Relaxed point defects in B2AsP (I-42d)

Each is one defect in a periodic cell, named by the atoms that it adds and removes. Nearby atoms may have rearranged, and its site needn't be the most stable one. Unless it was free, the lattice is the bulk crystal's, which may come from another functional.

One interstitial As atom (As21B40P20, charge -3), loosely relaxed in r2SCAN+rVV10:
81
Lattice="4.6521 0 9.29 -9.3042 4.6521 0 -4.6521 -9.3042 0" pbc="T T T"
P -7.003 -6.972 0.005
As -9.253 -4.599 0.004
As -0.078 -0.036 0.013
As -4.7 0.065 0.014
P -6.895 2.44 0.043
As -10.299 0.342 0.321
B -8.024 -3.432 1.137
B -1.338 -1.184 1.146
B -5.942 -5.816 1.165
B -10.486 -5.72 1.166
B -12.79 -3.546 1.157
B -3.496 -3.484 1.177
B -5.92 -1.137 1.168
B -3.424 1.181 1.177
B -10.87 -1.306 1.252
B -7.747 1.39 1.389
As -9.31 -2.25 2.25
As -4.7 -6.997 2.328
P -11.626 -4.64 2.31
P -6.993 -4.627 2.331
As -4.691 -2.312 2.347
P -2.357 -0.008 2.332
As -9.333 2.289 2.287
P -2.494 -4.692 2.405
P -6.878 0.053 2.422
As -4.639 2.355 2.351
B -8.148 -5.707 3.508
B -5.857 -3.563 3.508
B -1.239 -3.626 3.457
B -10.477 -3.543 3.46
B -3.511 -1.078 3.506
B 1.168 -1.069 3.453
B -8.159 -1.026 3.468
B -1.196 1.055 3.492
B -3.622 -5.738 3.557
B -5.745 1.081 3.574
As -2.356 -6.971 4.631
P -0.054 -4.655 4.603
P -9.334 -4.645 4.647
As -2.34 -2.344 4.632
P 0.032 -0.013 4.601
As -6.98 2.331 4.645
P -4.723 -4.656 4.687
As -7.01 -2.307 4.656
P -4.62 -0.003 4.703
As -2.345 2.32 4.682
B 1.011 -3.494 5.742
B -1.024 -1.195 5.709
B -3.604 -8.133 5.8
B -1.11 -5.825 5.782
B -8.267 -3.487 5.82
B -3.621 -3.493 5.811
B -5.739 -1.155 5.832
B -5.746 3.48 5.837
B -5.779 -5.811 5.852
B -3.576 1.132 5.876
P -0.009 -2.331 6.93
As -7.083 -0.019 6.894
As -2.209 -0.043 6.879
P -4.655 -6.959 6.978
P -0.051 -6.991 6.963
As -7.019 -4.666 7.007
As -2.33 -4.661 6.954
P -4.654 -2.316 6.992
As 2.289 0 6.97
P -4.688 2.274 7.04
B -3.233 -1.467 7.936
B -6.155 1.373 7.994
B -1.213 -8.052 8.137
B -3.497 -5.893 8.127
B -1.106 -3.469 8.106
B -8.183 -1.308 8.109
B 1.024 -1.168 8.116
B -1.18 1.306 8.143
B -5.83 -3.39 8.156
B -3.535 3.375 8.186
P -2.203 -2.395 9.244
As -3.554 0.012 9.248
As 0.003 -4.705 9.28
P -7.078 -2.414 9.279
P 2.134 -2.23 9.258

One interstitial As atom (As21B40P20, charge +2, atomic moments summing to 0.6 μB), loosely relaxed in r2SCAN+rVV10:
81
Lattice="4.6521 0 9.29 -9.3042 4.6521 0 -4.6521 -9.3042 0" pbc="T T T"
As -4.638 -9.277 0.016
P -6.996 -7.001 0.002
As -9.286 -4.65 0.012
As -4.763 -4.666 0.02
P -11.644 -2.424 0.02
P -6.964 -2.328 0.014
As -4.654 0.012 0.023
P -6.935 2.369 0.018
P -2.302 -2.099 0.12
As -9.059 0.015 0.096
B -5.946 -5.866 1.189
B -10.531 -5.793 1.188
B -12.718 -3.509 1.211
B -8.04 -3.495 1.165
B -3.414 -3.455 1.181
B -10.559 -1.169 1.172
B -5.904 -1.151 1.178
B -3.408 1.165 1.188
B -1.207 -1.046 1.272
B -7.958 1.249 1.26
As -4.658 -6.978 2.349
P -11.62 -4.659 2.348
P -6.985 -4.68 2.321
As -9.285 -2.348 2.333
As -4.647 2.328 2.342
P -2.347 -4.646 2.353
As -4.665 -2.299 2.356
As 0.011 -2.296 2.371
P -6.94 0.011 2.368
P -2.322 0.059 2.388
B -8.144 -5.735 3.502
B -3.499 -5.727 3.502
B -10.47 -3.579 3.501
B -5.813 -3.629 3.46
B -1.19 -3.567 3.477
B -8.142 -1.071 3.483
B -3.471 -1.056 3.511
B 1.174 -1.061 3.525
B -5.792 1.078 3.521
B -1.16 1.102 3.539
As -2.338 -6.986 4.645
P -9.305 -4.663 4.644
P -0.047 -4.653 4.608
As -6.978 -2.402 4.584
As -6.971 -6.959 4.678
P -4.651 -4.652 4.653
As -2.321 -2.32 4.663
P -4.624 0.011 4.656
P 0.011 0.01 4.67
As -6.961 2.326 4.664
B 1.004 -3.46 5.745
B -5.67 -1.255 5.713
B -3.583 -8.132 5.825
B -5.722 -5.805 5.826
B -1.103 -5.82 5.797
B -8.237 -3.511 5.804
B -3.577 -3.486 5.815
B -1.056 -1.163 5.82
B -3.561 1.158 5.837
B -5.733 3.497 5.823
As -7.206 -0.298 6.566
P -0.09 -7.058 6.936
P -4.648 -6.97 6.981
As -2.341 -4.662 6.964
As -6.95 -4.625 6.971
P -4.64 -2.324 6.982
P 0.004 -2.339 6.995
As -2.288 0.013 6.972
As 2.305 -0.01 6.968
P -4.573 2.4 6.957
B -1.212 -8.094 8.139
B 1.025 -6.063 8.126
B -3.489 -5.907 8.141
B -5.796 -3.405 8.138
B -1.193 -3.405 8.119
B -3.436 -1.247 8.11
B 1.157 -1.229 8.14
B -1.152 1.268 8.15
B -3.437 3.455 8.153
B -5.512 1.638 8.389
As -6.788 0.177 8.733

P in place of one B atom (As20B39P21, charge +2), loosely relaxed in r2SCAN+rVV10:
80
Lattice="4.6521 0 9.29 -9.3042 4.6521 0 -4.6521 -9.3042 0" pbc="T T T"
As -9.292 -4.646 0.003
P -6.968 2.316 0
B -5.933 -5.787 1.139
B -10.526 -5.841 1.154
P -12.705 -3.49 1.158
B -8.051 -3.479 1.155
B -3.409 -3.49 1.164
B -5.903 -1.163 1.16
B -1.275 -1.192 1.184
B -10.533 -1.133 1.17
B -8.04 1.162 1.164
B -3.396 1.153 1.154
P -6.988 -4.635 2.324
P -2.324 -4.64 2.316
As -9.293 -2.325 2.315
As -4.653 -2.324 2.318
P -6.972 -0.007 2.32
P -2.334 -0.006 2.322
As -9.295 2.31 2.319
As -4.63 2.304 2.328
As -4.765 -6.875 2.428
P -11.525 -4.771 2.435
B -8.139 -5.727 3.484
B -3.472 -5.7 3.507
B -10.438 -3.566 3.511
B -5.812 -3.575 3.483
B -1.161 -3.578 3.486
B -8.142 -1.073 3.484
B -3.491 -1.082 3.483
B 1.144 -1.101 3.511
B -5.812 1.064 3.483
B -1.187 1.051 3.509
As -6.973 -2.326 4.64
As -2.317 -2.324 4.639
P -9.301 -0.001 4.638
P -4.647 -0.008 4.635
As -2.325 -6.98 4.652
P -9.282 -4.656 4.657
P -4.649 -4.634 4.656
P 0.002 -0.001 4.655
As -6.965 2.305 4.657
As -2.337 2.329 4.664
B -3.585 -8.133 5.806
B -5.721 -5.814 5.809
B -1.076 -5.811 5.803
B -8.219 -3.485 5.808
B -3.562 -3.481 5.804
B 1.061 -3.488 5.807
B -5.723 -1.166 5.799
B -1.076 -1.166 5.807
B -3.582 1.147 5.806
B -5.724 3.489 5.806
P -9.298 -2.324 6.95
P -4.627 -2.317 6.947
As -6.964 0.017 6.945
P -4.651 -6.975 6.97
As -6.969 -4.646 6.961
As -2.321 -4.648 6.964
P -0.001 -2.324 6.966
As -2.32 -0.001 6.965
As 2.312 -0.006 6.951
P -4.65 2.31 6.952
B -1.187 -8.028 8.1
B -3.49 -5.897 8.123
B -5.782 -3.404 8.101
B -1.166 -3.397 8.126
B 1.158 -1.253 8.13
B -8.159 -1.222 8.101
B -3.481 -1.25 8.127
B -5.814 1.254 8.131
B -1.16 1.25 8.125
B -3.466 3.374 8.104
P -6.873 -2.206 9.17
As 4.539 -0.107 9.177
P -2.337 -6.976 9.283
As 0 -4.64 9.288
P -2.32 -2.321 9.284
P 2.314 -2.339 9.284
As -4.628 0.015 9.282
As -0.001 -0.003 9.288

As in place of one B atom (As21B39P20, charge +2), loosely relaxed in r2SCAN+rVV10:
80
Lattice="4.6521 0 9.29 -9.3042 4.6521 0 -4.6521 -9.3042 0" pbc="T T T"
As -9.292 -4.643 0.005
P -6.963 2.318 0.002
B -5.947 -5.779 1.141
B -10.513 -5.851 1.161
As -12.707 -3.488 1.159
B -8.056 -3.472 1.157
B -3.417 -3.495 1.163
B -5.902 -1.163 1.16
B -1.284 -1.206 1.179
B -10.524 -1.118 1.164
B -3.392 1.147 1.153
B -8.033 1.165 1.165
P -6.996 -4.626 2.325
P -2.328 -4.64 2.314
As -9.298 -2.321 2.316
As -4.655 -2.327 2.318
P -6.969 -0.006 2.32
P -2.331 -0.011 2.318
As -9.293 2.309 2.316
As -4.619 2.296 2.328
As -4.804 -6.84 2.462
P -11.491 -4.811 2.476
B -8.138 -5.726 3.488
B -3.476 -5.691 3.516
B -10.428 -3.571 3.523
B -5.816 -3.57 3.486
B -1.16 -3.579 3.482
B -8.142 -1.071 3.484
B -3.489 -1.086 3.48
B 1.148 -1.113 3.521
B -5.807 1.061 3.483
B -1.197 1.052 3.516
As -6.975 -2.322 4.643
As -2.316 -2.327 4.635
P -9.303 -0.002 4.637
P -4.642 -0.012 4.633
As -2.328 -6.982 4.651
P -9.275 -4.655 4.668
P -4.651 -4.626 4.663
P 0 -0.002 4.653
As -6.962 2.297 4.662
As -2.34 2.33 4.672
B -3.591 -8.133 5.801
B -5.722 -5.809 5.815
B -1.078 -5.812 5.8
B -8.214 -3.484 5.814
B -3.558 -3.477 5.804
B 1.061 -3.489 5.804
B -5.72 -1.163 5.797
B -1.077 -1.168 5.804
B -3.583 1.143 5.806
B -5.721 3.486 5.809
P -9.302 -2.325 6.949
P -4.616 -2.313 6.942
As -6.966 0.022 6.939
As 2.302 -0.007 6.941
P -4.646 2.304 6.95
P -4.652 -6.974 6.969
As -6.968 -4.641 6.966
As -2.321 -4.65 6.964
P -0.002 -2.328 6.964
As -2.316 0 6.963
B -1.199 -8.032 8.089
B -3.493 -5.897 8.124
B -5.77 -3.395 8.093
B -1.169 -3.398 8.125
B 1.156 -1.256 8.127
B -8.16 -1.213 8.09
B -3.476 -1.247 8.126
B -5.813 1.254 8.129
B -1.157 1.251 8.127
B -3.466 3.369 8.1
P -6.84 -2.161 9.131
As 4.503 -0.136 9.146
P -2.339 -6.977 9.283
As -0.005 -4.643 9.286
P 2.305 -2.35 9.283
P -2.319 -2.32 9.285
As -4.617 0.024 9.28
As 0.001 -0.006 9.287

As in place of one B atom (As21B39P20, charge +1, atomic moments summing to 0.4 μB), loosely relaxed in r2SCAN+rVV10:
80
Lattice="4.6521 0 9.29 -9.3042 4.6521 0 -4.6521 -9.3042 0" pbc="T T T"
As -9.288 -4.646 0.001
P -6.956 2.327 0
B -5.956 -5.777 1.149
B -10.507 -5.848 1.16
As -12.722 -3.479 1.156
B -8.062 -3.466 1.16
B -3.425 -3.503 1.163
B -5.903 -1.163 1.16
B -1.288 -1.214 1.175
B -10.52 -1.113 1.164
B -3.387 1.141 1.152
B -8.025 1.175 1.164
P -7.001 -4.625 2.323
P -2.328 -4.644 2.316
As -9.302 -2.314 2.32
As -4.657 -2.329 2.32
P -6.967 -0.003 2.321
P -2.325 -0.016 2.317
As -9.29 2.316 2.317
As -4.617 2.296 2.325
As -4.837 -6.809 2.503
P -11.471 -4.816 2.479
B -8.14 -5.726 3.488
B -3.479 -5.685 3.522
B -10.424 -3.57 3.525
B -5.818 -3.573 3.487
B -1.156 -3.577 3.477
B -8.139 -1.07 3.484
B -3.49 -1.087 3.476
B 1.154 -1.107 3.517
B -5.808 1.064 3.484
B -1.207 1.053 3.521
As -2.326 -6.979 4.646
As -6.972 -2.323 4.644
As -2.31 -2.326 4.629
P -9.302 -0.001 4.636
P -4.645 -0.016 4.63
P -0.002 -0.001 4.645
P -9.275 -4.653 4.669
P -4.647 -4.623 4.666
As -6.969 2.302 4.66
As -2.346 2.325 4.673
B -3.595 -8.133 5.795
B -5.724 -5.809 5.81
B -1.073 -5.817 5.8
B -8.208 -3.489 5.819
B -3.554 -3.471 5.802
B 1.062 -3.487 5.803
B -5.721 -1.164 5.8
B -1.076 -1.165 5.802
B -3.594 1.142 5.806
B -5.724 3.486 5.808
P -4.613 -2.314 6.943
As -6.971 0.022 6.941
As 2.298 -0.006 6.939
P -4.651 -6.972 6.966
As -2.317 -4.652 6.963
As -6.96 -4.647 6.976
P -9.298 -2.33 6.954
P -0.004 -2.329 6.963
As -2.318 0.001 6.964
P -4.65 2.303 6.951
B -1.2 -8.041 8.086
B -3.486 -5.9 8.125
B -5.759 -3.395 8.09
B -1.167 -3.401 8.128
B 1.153 -1.259 8.127
B -8.151 -1.217 8.09
B -3.479 -1.242 8.13
B -5.819 1.255 8.133
B -1.157 1.254 8.125
B -3.468 3.362 8.095
P -6.807 -2.15 9.116
As 4.481 -0.171 9.119
P -2.33 -6.982 9.283
As -0.008 -4.659 9.287
P 2.298 -2.355 9.287
P -2.321 -2.32 9.285
As -4.616 0.032 9.288
As 0 -0.006 9.285

B in place of one P atom (As40B81P39, charge -2), relaxed in r2SCAN+rVV10:
160
Lattice="9.3042 4.6521 -9.29 4.6521 -9.3042 -9.29 -4.6521 9.3042 -9.29" pbc="T T T"
B 8.239 5.627 -24.295
As 7.013 2.359 -23.209
As 7.011 6.942 -23.24
B 8.329 3.585 -22.154
B 5.735 1.175 -22.073
B 10.379 1.176 -22.065
B 5.739 5.817 -22.062
As 6.977 0.007 -20.903
As 11.624 0.007 -20.905
P 4.657 2.328 -20.904
P 9.295 2.359 -20.933
As 7.011 4.64 -20.933
P 4.658 6.973 -20.906
B 8.149 1.267 -19.755
B 5.826 3.41 -19.753
B 8.138 5.905 -19.752
B 10.471 -1.253 -19.739
B 3.491 1.257 -19.74
B 3.491 5.906 -19.741
B 5.814 8.053 -19.741
P 11.632 -2.327 -18.572
As 0 0 -18.568
As 4.645 -0.001 -18.572
As 9.302 0.007 -18.586
P 2.322 2.323 -18.573
P 6.978 2.329 -18.586
As 4.655 4.648 -18.584
P 6.98 6.974 -18.585
As 4.655 9.307 -18.574
B 10.572 -3.498 -17.403
B 3.384 -1.154 -17.404
B 8.055 -1.163 -17.419
B 1.253 1.166 -17.407
B 5.905 1.166 -17.421
B 10.562 1.16 -17.42
B 3.401 3.49 -17.418
B 8.054 3.491 -17.424
B 1.254 5.812 -17.418
B 5.904 5.815 -17.421
B 3.398 8.143 -17.418
B 5.894 10.477 -17.406
B 3.399 12.79 -17.407
As 4.644 -2.325 -16.253
As 9.31 -2.326 -16.254
P 6.977 0 -16.258
As 4.645 2.32 -16.253
As 9.305 2.326 -16.26
P 2.322 4.645 -16.253
P 6.977 4.65 -16.259
As 4.65 6.977 -16.257
P 2.33 9.31 -16.253
P 11.664 -4.643 -16.225
P 2.291 -0.009 -16.225
As -0.013 2.293 -16.224
As 4.663 11.663 -16.223
B 10.48 -5.727 -15.094
B 3.477 -3.568 -15.086
B 8.145 -3.58 -15.095
B 5.812 -1.072 -15.095
B 10.479 -1.085 -15.086
B 3.476 1.075 -15.094
B 8.144 1.072 -15.096
B 1.165 3.565 -15.097
B 5.812 3.576 -15.098
B 3.488 5.724 -15.097
B 8.139 5.726 -15.097
B 1.164 8.232 -15.097
B 5.811 8.233 -15.095
B 3.487 10.39 -15.097
B 1.064 -0.974 -15.003
P 9.314 -4.652 -13.933
P 4.645 -4.647 -13.934
As 2.292 -2.29 -13.95
As 6.977 -2.326 -13.935
B 0 0 -13.935
P 4.641 -0.001 -13.933
P 9.31 -0.006 -13.935
As 2.29 2.293 -13.919
As 6.976 2.324 -13.935
P 0 4.641 -13.935
P 4.646 4.646 -13.933
As 2.326 6.978 -13.933
As 6.975 6.98 -13.934
P 0.005 9.31 -13.933
P 4.651 9.315 -13.934
B 0.974 1.065 -12.866
B 3.576 -5.813 -12.771
B 8.233 -5.812 -12.774
B 5.724 -3.488 -12.772
B 3.565 -1.165 -12.772
B 8.233 -1.165 -12.773
B 5.723 1.159 -12.774
B 10.38 1.161 -12.771
B -1.075 3.475 -12.775
B 3.568 3.476 -12.783
B 8.23 3.487 -12.773
B 1.072 5.812 -12.775
B 5.723 5.812 -12.774
B -1.072 8.144 -12.774
B 3.58 8.144 -12.774
P 4.65 -6.977 -11.609
As 6.976 -4.651 -11.609
P 4.645 -2.322 -11.616
As 2.292 0.012 -11.643
As 6.978 -0.002 -11.61
P 0.009 2.291 -11.644
P 4.646 2.323 -11.614
P 9.306 2.324 -11.61
As -2.321 4.645 -11.615
As 2.325 4.645 -11.614
As 6.977 4.651 -11.609
P 0 6.977 -11.611
P 4.651 6.979 -11.611
As -2.326 9.305 -11.609
B 3.49 -3.402 -10.45
B 1.167 -1.254 -10.462
B 5.813 -1.255 -10.451
B 3.478 1.242 -10.463
B 1.154 3.384 -10.466
B 3.488 5.901 -10.45
B 1.163 8.056 -10.451
B 5.816 -5.904 -10.448
B 8.14 1.251 -10.448
B 5.813 3.395 -10.45
B -1.167 5.905 -10.449
B 8.142 5.902 -10.446
B -3.49 8.054 -10.447
As 4.648 -4.655 -9.284
P 2.323 -2.323 -9.295
P 6.978 -2.327 -9.289
As 0 0 -9.301
As 4.648 0.004 -9.295
P 2.325 2.323 -9.296
P 6.981 2.328 -9.283
As 0.001 4.646 -9.296
As 4.658 4.654 -9.283
P -2.329 6.978 -9.282
P 2.325 6.978 -9.289
B 3.41 -5.826 -8.116
B 3.4 -1.164 -8.131
B 1.25 1.161 -8.133
B 5.903 1.161 -8.128
B -1.257 3.491 -8.13
B 3.399 3.486 -8.131
B 1.248 5.815 -8.128
P 2.328 -4.658 -6.965
As 4.653 -2.325 -6.967
P 2.327 0.002 -6.969
As -0.002 2.327 -6.968
As 4.658 2.332 -6.963
P -2.329 4.657 -6.965
P 2.326 4.652 -6.968
B 3.493 -3.581 -5.805
B 1.164 -1.074 -5.807
B 3.491 1.076 -5.808
B 1.16 3.581 -5.805
As 2.327 -2.327 -4.644
P -0.001 0 -4.644
As 2.327 2.329 -4.644
B 1.074 1.165 -3.483

B in place of one As atom (As39B81P40, charge -2), relaxed in r2SCAN+rVV10:
160
Lattice="9.3042 4.6521 -9.29 4.6521 -9.3042 -9.29 -4.6521 9.3042 -9.29" pbc="T T T"
B 8.141 5.731 -24.399
As 6.98 2.329 -23.234
As 6.981 6.976 -23.23
B 5.727 1.167 -22.067
B 10.384 1.16 -22.063
B 8.233 3.49 -22.068
B 5.727 5.818 -22.066
As 6.977 0 -20.902
P 4.648 2.322 -20.901
P 9.306 2.325 -20.905
As 6.976 4.649 -20.903
P 4.651 6.978 -20.901
As 6.97 9.311 -20.899
B 10.494 -1.275 -19.733
B 8.146 1.248 -19.741
B 3.478 1.252 -19.747
B 5.814 3.397 -19.742
B 3.488 5.901 -19.741
B 8.138 5.904 -19.742
B 5.81 8.055 -19.738
P 11.677 -2.367 -18.583
As 4.64 -0.001 -18.58
As 9.316 -0.01 -18.582
P 2.284 2.278 -18.574
P 6.978 2.322 -18.579
As 4.64 4.639 -18.576
P 6.973 6.977 -18.579
As 4.649 9.316 -18.579
B 1.117 1.024 -17.559
B 3.534 12.929 -17.557
B 10.57 -3.484 -17.417
B 3.386 -1.168 -17.417
B 8.055 -1.163 -17.418
B 5.902 1.158 -17.42
B 10.559 1.162 -17.417
B 3.377 3.462 -17.426
B 8.052 3.487 -17.417
B 1.251 5.812 -17.419
B 5.898 5.809 -17.418
B 3.399 8.145 -17.419
B 5.904 10.478 -17.412
P 11.675 -4.656 -16.301
As 4.645 -2.325 -16.258
As 9.309 -2.327 -16.258
P 2.28 0.004 -16.301
P 6.978 -0.001 -16.257
As 0.011 2.283 -16.303
As 4.643 2.32 -16.259
As 9.306 2.325 -16.254
P 2.322 4.641 -16.258
P 6.976 4.65 -16.254
As 4.649 6.978 -16.255
P 2.327 9.316 -16.258
P 6.973 9.307 -16.257
As 4.639 11.672 -16.302
B 10.49 -5.714 -15.118
B 3.49 -3.584 -15.091
B 8.143 -3.576 -15.098
B 1.162 -1.079 -15.109
B 5.812 -1.077 -15.097
B 10.466 -1.068 -15.091
B 3.465 1.062 -15.119
B 8.138 1.075 -15.093
B 1.15 3.56 -15.114
B 5.81 3.572 -15.096
B 3.488 5.72 -15.094
B 8.141 5.723 -15.09
B 1.161 8.237 -15.094
B 5.817 8.228 -15.092
B 3.5 10.396 -15.114
P 4.65 -4.662 -13.924
P 9.313 -4.653 -13.944
As 2.321 -2.323 -13.94
As 6.977 -2.326 -13.934
P -0.001 0 -13.947
P 4.641 0.001 -13.944
P 9.304 0.01 -13.924
As 2.322 2.324 -13.944
As 6.979 2.331 -13.929
P -0.002 4.644 -13.942
P 4.659 4.652 -13.926
P 9.303 4.652 -13.921
As 2.324 6.979 -13.934
As 6.979 6.976 -13.924
P -0.01 9.305 -13.926
P 4.651 9.312 -13.942
B 3.59 -5.839 -12.751
B 8.235 -5.814 -12.778
B 5.728 -3.491 -12.772
B 3.577 -1.165 -12.776
B 8.228 -1.161 -12.771
B 1.069 1.163 -12.779
B 5.72 1.163 -12.779
B 10.365 1.187 -12.751
B -1.08 3.492 -12.773
B 3.575 3.486 -12.776
B 8.224 3.489 -12.76
B 1.066 5.815 -12.775
B 5.743 5.804 -12.755
B 3.584 8.142 -12.774
B -1.093 8.153 -12.755
P 4.647 -7.022 -11.568
As 2.331 -4.659 -11.608
As 6.976 -4.658 -11.609
P 4.652 -2.325 -11.611
As 2.325 0.003 -11.613
As 6.978 0.006 -11.61
P -0.004 2.328 -11.614
P 4.654 2.33 -11.611
P 9.307 2.371 -11.567
As 2.324 4.654 -11.612
As 7.02 4.665 -11.565
P -0.012 6.981 -11.611
P 4.662 6.976 -11.61
As -2.37 9.292 -11.565
B 5.82 -5.917 -10.452
B 1.165 -1.252 -10.452
B 5.815 -1.249 -10.452
B 3.489 1.256 -10.452
B 8.135 1.265 -10.453
B 1.156 3.405 -10.451
B 5.825 3.4 -10.457
B 3.491 5.904 -10.45
B 1.159 8.052 -10.451
B 3.493 -3.402 -10.448
B -1.192 5.927 -10.443
B 8.278 5.77 -10.312
B -3.628 8.188 -10.31
As 4.653 -4.663 -9.288
P 2.329 -2.325 -9.29
P 6.977 -2.326 -9.289
As -0.001 0 -9.289
As 4.662 0.014 -9.287
P 2.323 2.33 -9.288
P 7.018 2.374 -9.284
As -0.015 4.664 -9.291
As 4.662 4.655 -9.29
P -2.375 7.019 -9.293
P 2.325 6.978 -9.289
B 3.399 -5.826 -8.122
B 3.404 -1.156 -8.129
B 1.251 1.165 -8.127
B 5.926 1.191 -8.136
B -1.257 3.49 -8.127
B 3.402 3.494 -8.131
B 1.249 5.815 -8.128
P 2.33 -4.655 -6.968
As 4.652 -2.325 -6.965
P 2.327 0.002 -6.964
As -0.004 2.327 -6.964
As 4.658 2.333 -6.968
P 2.324 4.653 -6.967
B 3.485 -3.576 -5.803
B 1.161 -1.07 -5.801
B 3.492 1.08 -5.806
B 1.165 3.577 -5.802
As 2.323 -2.322 -4.635
As 2.322 2.322 -4.638
B 1.078 1.163 -3.47
B 0 0 0
